Relaxed surfaces of Th2PdZn16 (R3m)

Miller indices refer to the conventional cell with roughly a = 9.0 Å, c = 13.3 Å. A slab's termination, or an adsorbate's site, needn't be the most stable one. Unless it was free, the lattice is the bulk crystal's, which may come from another functional.

A (11-20) slab with Zn12 beyond the crystal's formula (Pd2Th4Zn44), relaxed in r2SCAN:
50
Lattice="6.7646 0 0 1.6667 10.0008 0 0 0 26.4936" pbc="T T F"
Zn 7.529 4.969 8.133
Zn 3.595 8.219 8.119
Zn 2.297 0.703 8.734
Zn 4.7 1.615 8.724
Zn 7.118 2.483 8.68
Zn 5.179 4.1 8.698
Zn 3.139 5.783 8.811
Zn 7.99 7.438 8.816
Zn 5.925 9.097 8.778
Zn 5.579 6.589 9.024
Zn 2.776 3.243 9.134
Zn 6.586 -0.001 9.351
Zn 1.382 1.623 10.901
Zn 4.285 5.11 10.989
Zn 6.869 8.112 11.022
Pd 3.897 0.549 11.101
Zn 5.605 2.636 11.064
Th 3.546 8.228 11.127
Th 0.879 5.019 11.161
Zn 6.418 0.181 12.14
Zn 3.088 3.001 12.11
Zn 5.575 6.592 12.946
Zn 2.232 0.664 13.236
Zn 0.522 2.549 13.24
Zn 5.162 4.096 13.227
Zn 3.065 5.664 13.258
Zn 1.355 7.55 13.254
Zn 5.995 9.096 13.267
Zn 4.742 1.592 13.547
Zn 7.251 5.182 14.354
Zn 3.921 8.001 14.384
Th 0.046 0.019 15.333
Th 2.712 3.227 15.367
Pd 4.73 5.55 15.393
Zn 6.438 7.637 15.43
Zn 3.452 0.11 15.504
Zn 6.036 3.112 15.472
Zn 2.216 6.624 15.593
Zn 7.42 5 17.143
Zn 3.61 8.243 17.36
Zn 4.746 1.588 17.469
Zn 2.305 0.782 17.682
Zn 7.156 2.438 17.678
Zn 5.091 4.097 17.715
Zn 3.13 5.703 17.76
Zn 5.533 6.615 17.77
Zn 7.952 7.484 17.814
Zn 6.013 9.101 17.796
Zn 2.762 3.219 18.375
Zn 8.363 9.97 18.361

A (11-20) slab with Pd2Zn10 beyond the crystal's formula (Pd4Th4Zn42), relaxed in r2SCAN:
50
Lattice="6.7646 0 0 1.6667 10.0008 0 0 0 26.4936" pbc="T T F"
Zn 3.629 8.26 8.096
Pd 7.549 4.984 8.303
Zn 2.746 3.275 8.466
Zn 4.666 1.633 8.739
Zn 7.107 2.463 8.715
Zn 5.153 4.112 8.704
Zn 2.294 0.732 8.762
Zn 3.179 5.805 8.773
Zn 7.999 7.501 8.772
Zn 5.93 9.134 8.806
Zn 5.597 6.615 8.931
Zn 6.576 0.024 9.382
Zn 1.381 1.577 10.964
Th 0.874 4.991 11.036
Zn 4.281 5.098 10.997
Zn 6.87 8.107 11.019
Pd 3.882 0.549 11.126
Zn 5.593 2.592 11.085
Th 3.562 8.212 11.076
Zn 3.086 2.979 12.13
Zn 6.42 0.142 12.189
Zn 5.573 6.57 12.903
Zn 5.168 4.074 13.219
Zn 3.057 5.625 13.216
Zn 1.363 7.53 13.224
Zn 2.224 0.624 13.278
Zn 0.53 2.529 13.27
Zn 6.002 9.074 13.275
Zn 4.74 1.57 13.591
Zn 7.253 5.143 14.304
Zn 3.919 7.979 14.363
Th 2.728 3.212 15.418
Pd 4.716 5.549 15.367
Zn 6.426 7.592 15.409
Zn 3.448 0.097 15.496
Zn 6.037 3.106 15.475
Zn 2.215 6.578 15.529
Th 1.707 9.992 15.458
Zn 7.409 5.025 17.111
Zn 4.764 1.614 17.563
Zn 2.345 0.804 17.721
Zn 7.166 2.501 17.722
Zn 5.097 4.133 17.688
Zn 3.127 5.733 17.731
Zn 5.499 6.634 17.755
Zn 7.94 7.463 17.779
Zn 5.986 9.113 17.79
Zn 3.579 8.275 18.028
Pd 8.383 9.984 18.191
Zn 2.795 3.259 18.398

A (11-20) slab with Pd2Zn10 beyond the crystal's formula (Pd4Th4Zn42), relaxed in r2SCAN:
50
Lattice="6.7646 0 0 1.6667 10.0008 0 0 0 26.4936" pbc="T T F"
Zn 7.518 4.936 8.115
Pd 3.594 8.222 8.305
Zn 8.387 9.932 8.493
Zn 2.356 0.738 8.748
Zn 4.796 1.578 8.732
Zn 7.173 2.472 8.708
Zn 5.209 4.064 8.802
Zn 3.139 5.711 8.805
Zn 7.959 7.405 8.776
Zn 5.986 9.1 8.763
Zn 5.548 6.583 8.927
Zn 2.861 3.185 9.358
Zn 1.329 1.638 10.954
Zn 4.263 5.113 11.018
Zn 6.856 8.135 11.021
Th 3.526 8.247 11.028
Pd 3.848 0.603 11.106
Zn 5.59 2.635 11.109
Th 7.599 5.035 11.109
Zn 6.368 0.203 12.103
Zn 3.031 3.039 12.186
Zn 5.553 6.62 12.915
Zn 5.135 4.124 13.247
Zn 3.017 5.674 13.243
Zn 1.332 7.586 13.218
Zn 5.969 9.124 13.247
Zn 2.184 0.674 13.251
Zn 0.499 2.585 13.275
Zn 4.72 1.62 13.579
Zn 3.865 8.04 14.308
Zn 7.202 5.203 14.391
Th 6.766 0.034 15.385
Pd 4.682 5.603 15.388
Zn 6.423 7.635 15.385
Zn 3.43 0.113 15.476
Zn 6.022 3.134 15.472
Th 2.693 3.247 15.466
Zn 2.163 6.638 15.539
Zn 3.694 8.185 17.136
Zn 4.715 1.583 17.566
Zn 2.305 0.711 17.689
Zn 7.125 2.404 17.718
Zn 5.153 4.1 17.73
Zn 3.19 5.738 17.745
Zn 6.042 9.064 17.691
Zn 5.629 6.579 17.762
Zn 8.006 7.473 17.785
Zn 7.554 4.932 18
Pd 2.76 3.222 18.189
Zn 8.351 9.937 18.378

A (11-20) slab with Zn22 beyond the crystal's formula (Pd4Th8Zn86), relaxed in r2SCAN:
98
Lattice="10.1388 0 0 -2.2241 13.3451 0 0 0 26.4936" pbc="T T F"
Zn 5.036 0.055 8.12
Zn 7.561 4.466 8.106
Zn 6.469 11.107 8.141
Zn 2.51 0.035 8.663
Zn 1.236 2.245 8.696
Zn 3.782 2.217 8.709
Zn -0.025 4.474 8.732
Zn 0.15 8.91 8.742
Zn 7.525 0 8.812
Zn 8.832 2.295 8.755
Zn 1.445 6.674 8.818
Zn 2.698 8.859 8.847
Zn 7.733 8.944 8.798
Zn -1.142 11.142 8.776
Zn 3.994 11.193 8.828
Zn 5.046 4.536 8.879
Zn 6.356 6.689 8.864
Zn 6.3 2.254 9.014
Zn 8.958 6.734 8.981
Zn 5.186 8.911 9.034
Zn 1.433 11.117 9.063
Zn 10.092 0.111 9.251
Zn 2.5 4.364 9.387
Zn -0.383 12.286 10.902
Zn 8.036 1.24 11.001
Zn 4.634 3.241 11.013
Zn 0.634 5.57 10.957
Th 3.967 6.672 11.031
Zn 6.918 7.924 11.044
Zn 3.535 10.018 11.031
Zn 2.42 1.617 11.072
Pd 0.094 2.956 11.088
Th 7.58 4.535 11.095
Zn 1.267 8.251 11.117
Pd -1.02 9.614 11.119
Th 6.494 11.214 11.128
Th 2.872 13.317 11.154
Zn 0.134 0.406 12.113
Zn -1 7.074 12.14
Zn 1.241 10.804 12.106
Zn 2.366 4.175 12.18
Zn 6.307 2.28 12.95
Zn 5.202 8.944 12.913
Zn 8.849 2.276 13.229
Zn 4.948 4.612 13.212
Zn 6.571 6.582 13.239
Zn 2.675 8.944 13.22
Zn -1.188 11.285 13.226
Zn 0.384 13.278 13.249
Zn 5.453 13.278 13.244
Zn 3.78 2.276 13.265
Zn -0.121 4.612 13.282
Zn 1.502 6.582 13.255
Zn 7.744 8.944 13.274
Zn 3.881 11.285 13.268
Zn 1.237 2.28 13.544
Zn 0.132 8.944 13.581
Zn 7.435 4.175 14.314
Zn 5.203 0.406 14.381
Zn 4.07 7.074 14.354
Zn 6.311 10.804 14.388
Th -2.198 13.317 15.34
Zn 7.489 1.617 15.421
Pd 5.164 2.956 15.406
Th 2.51 4.535 15.399
Zn 6.337 8.251 15.376
Pd 4.049 9.614 15.375
Th 1.425 11.214 15.366
Zn 2.966 1.24 15.493
Zn -0.435 3.241 15.481
Zn 5.703 5.57 15.537
Th -1.103 6.672 15.462
Zn 1.849 7.924 15.45
Zn -1.535 10.018 15.462
Zn 4.687 12.286 15.591
Zn 7.569 4.364 17.106
Zn 5.023 0.111 17.243
Zn 6.502 11.117 17.431
Zn 1.231 2.254 17.48
Zn 3.889 6.734 17.513
Zn 0.116 8.911 17.46
Zn -0.024 4.536 17.614
Zn 1.287 6.689 17.63
Zn 7.768 8.859 17.647
Zn 2.456 0 17.681
Zn 3.763 2.295 17.738
Zn 6.514 6.674 17.675
Zn 2.664 8.944 17.696
Zn 3.927 11.142 17.717
Zn -1.076 11.193 17.666
Zn 7.58 0.035 17.83
Zn 6.306 2.245 17.798
Zn 8.851 2.217 17.785
Zn 5.045 4.474 17.761
Zn 5.219 8.91 17.751
Zn 10.106 0.055 18.374
Zn 2.491 4.466 18.388
Zn 1.4 11.107 18.353

A (11-20) slab with Zn22 beyond the crystal's formula (Pd4Th8Zn86), relaxed in r2SCAN:
98
Lattice="10.1388 0 0 -2.2241 13.3451 0 0 0 26.4936" pbc="T T F"
Zn 5.043 0.096 8.148
Zn 3.948 6.748 8.109
Zn 6.469 11.152 8.119
Zn 2.512 0.083 8.731
Zn 1.242 2.331 8.734
Zn 3.786 2.27 8.733
Zn 1.404 6.757 8.693
Zn 2.683 8.929 8.676
Zn 0.151 8.996 8.69
Zn -1.152 11.196 8.736
Zn 7.542 0.022 8.827
Zn -0.053 4.56 8.843
Zn 7.727 8.999 8.77
Zn 4.002 11.213 8.811
Zn 8.804 2.369 8.85
Zn 2.573 4.512 8.877
Zn 5.17 4.521 8.872
Zn 6.489 6.667 8.872
Zn 6.323 2.277 9.027
Zn 5.202 8.929 9.008
Zn 1.439 11.158 9.118
Zn 10.101 0.171 9.297
Zn -1.121 6.894 9.446
Zn 0.779 5.612 10.945
Zn -0.413 12.233 10.912
Zn 8.02 1.191 11.047
Zn 4.618 3.271 11.027
Th 7.576 4.511 11.018
Zn 6.905 7.945 11.037
Zn 3.512 9.963 10.977
Zn 2.395 1.584 11.077
Pd 0.081 2.93 11.125
Th 3.987 6.631 11.119
Zn 1.29 8.241 11.053
Pd -1.041 9.563 11.099
Th 6.471 11.198 11.129
Th 2.857 13.302 11.158
Zn 0.124 0.378 12.129
Zn 2.353 4.124 12.149
Zn 1.237 10.78 12.102
Zn -1.007 7.014 12.187
Zn 6.295 2.262 12.92
Zn 5.196 8.916 12.949
Zn 3.759 2.252 13.243
Zn -0.118 4.596 13.232
Zn 6.574 6.564 13.211
Zn 2.666 8.914 13.2
Zn -1.21 11.236 13.235
Zn 0.361 13.24 13.229
Zn 8.829 2.252 13.251
Zn 4.951 4.596 13.262
Zn 1.505 6.564 13.282
Zn 7.735 8.914 13.293
Zn 3.86 11.236 13.258
Zn 5.43 13.24 13.265
Zn 0.126 8.916 13.545
Zn 1.226 2.262 13.574
Zn 7.422 4.124 14.345
Zn 4.063 7.014 14.307
Zn 5.193 0.378 14.365
Zn 6.306 10.78 14.391
Th -2.212 13.302 15.336
Zn 2.951 1.191 15.447
Zn 7.464 1.584 15.416
Pd 5.15 2.93 15.369
Th -1.083 6.631 15.374
Zn 6.359 8.241 15.441
Pd 4.028 9.563 15.395
Th 1.401 11.198 15.365
Zn -0.451 3.271 15.467
Th 2.507 4.511 15.476
Zn 5.848 5.612 15.549
Zn 1.836 7.945 15.457
Zn -1.558 9.963 15.516
Zn 4.657 12.233 15.582
Zn 3.948 6.894 17.048
Zn 5.031 0.171 17.197
Zn 6.509 11.158 17.376
Zn 1.254 2.277 17.467
Zn 0.132 8.929 17.486
Zn 3.735 2.369 17.643
Zn 0.101 4.521 17.622
Zn 7.643 4.512 17.616
Zn 1.42 6.667 17.621
Zn 2.473 0.022 17.666
Zn 5.016 4.56 17.651
Zn 2.657 8.999 17.724
Zn -1.068 11.213 17.683
Zn 7.581 0.083 17.763
Zn 6.312 2.331 17.76
Zn 8.855 2.27 17.76
Zn 6.473 6.757 17.8
Zn 7.752 8.929 17.818
Zn 5.221 8.996 17.803
Zn 3.917 11.196 17.758
Zn 10.113 0.096 18.346
Zn -1.121 6.748 18.385
Zn 1.4 11.152 18.375

A (11-20) slab with Pd6Zn18 beyond the crystal's formula (Pd10Th8Zn82), relaxed in r2SCAN:
100
Lattice="10.1388 0 0 -2.2241 13.3451 0 0 0 26.4936" pbc="T T F"
Zn 3.886 6.736 8.12
Pd 7.59 4.473 8.27
Pd 6.485 11.143 8.298
Pd 2.767 13.34 8.341
Zn 10.071 0.036 8.482
Zn 8.957 6.705 8.538
Zn 2.469 0.014 8.697
Zn 7.536 0.041 8.726
Zn 1.223 2.209 8.74
Zn 6.278 2.268 8.723
Zn -0.002 4.471 8.746
Zn 1.395 6.67 8.718
Zn 0.128 8.878 8.736
Zn 3.946 11.126 8.748
Zn 3.748 2.228 8.772
Zn 8.851 2.268 8.778
Zn 5.034 4.524 8.818
Zn 6.392 6.696 8.766
Zn 2.644 8.85 8.835
Zn 7.739 8.926 8.754
Zn -1.114 11.134 8.757
Zn 5.199 8.929 8.957
Zn 1.404 11.065 9.287
Zn 2.489 4.367 9.391
Zn 8.05 1.244 11.017
Zn 4.595 3.34 11.032
Th 7.584 4.525 10.996
Zn 0.71 5.639 10.957
Zn 6.925 7.921 11.013
Zn 3.529 9.967 11.024
Th 6.503 11.222 11.025
Zn -0.393 12.304 10.968
Th 5.107 0.034 11.061
Zn 2.396 1.614 11.125
Pd 0.116 2.987 11.101
Th 3.989 6.681 11.118
Zn 1.288 8.27 11.124
Pd -0.991 9.666 11.098
Zn 0.145 0.442 12.102
Zn -0.986 7.1 12.092
Zn 2.369 4.198 12.213
Zn 1.288 10.866 12.178
Zn 6.325 2.301 12.904
Zn 5.22 8.962 12.926
Zn 8.865 2.292 13.235
Zn -0.105 4.64 13.237
Zn 6.591 6.602 13.202
Zn 7.759 8.959 13.233
Zn 3.87 11.302 13.223
Zn 5.484 13.28 13.214
Zn 3.795 2.292 13.258
Zn 4.964 4.64 13.256
Zn 1.522 6.602 13.291
Zn 2.689 8.959 13.26
Zn -1.199 11.302 13.271
Zn 0.414 13.28 13.28
Zn 1.256 2.301 13.59
Zn 0.151 8.962 13.568
Zn 7.438 4.198 14.281
Zn 6.357 10.866 14.315
Zn 5.214 0.442 14.392
Zn 4.084 7.1 14.402
Th 0.037 0.034 15.433
Zn 7.466 1.614 15.368
Pd 5.185 2.987 15.392
Th -1.08 6.681 15.376
Zn 6.357 8.27 15.369
Pd 4.079 9.666 15.396
Zn 2.981 1.244 15.476
Zn -0.474 3.34 15.461
Th 2.515 4.525 15.497
Zn 5.779 5.639 15.536
Zn 1.855 7.921 15.481
Zn -1.541 9.967 15.47
Th 1.434 11.222 15.468
Zn 4.676 12.304 15.526
Zn 7.559 4.367 17.103
Zn 6.473 11.065 17.207
Zn 0.129 8.929 17.536
Zn 8.818 2.228 17.722
Zn 3.782 2.268 17.715
Zn -0.035 4.524 17.675
Zn 5.067 4.471 17.748
Zn 1.322 6.696 17.728
Zn 2.67 8.926 17.739
Zn 7.713 8.85 17.658
Zn -1.123 11.126 17.746
Zn 3.956 11.134 17.737
Zn 2.467 0.041 17.768
Zn 7.539 0.014 17.797
Zn 6.292 2.209 17.754
Zn 1.208 2.268 17.771
Zn 6.464 6.67 17.776
Zn 5.197 8.878 17.757
Zn 5.001 0.036 18.011
Zn 3.887 6.705 17.956
Pd 2.521 4.473 18.224
Pd 1.416 11.143 18.196
Pd 7.836 13.34 18.152
Zn 8.956 6.736 18.374
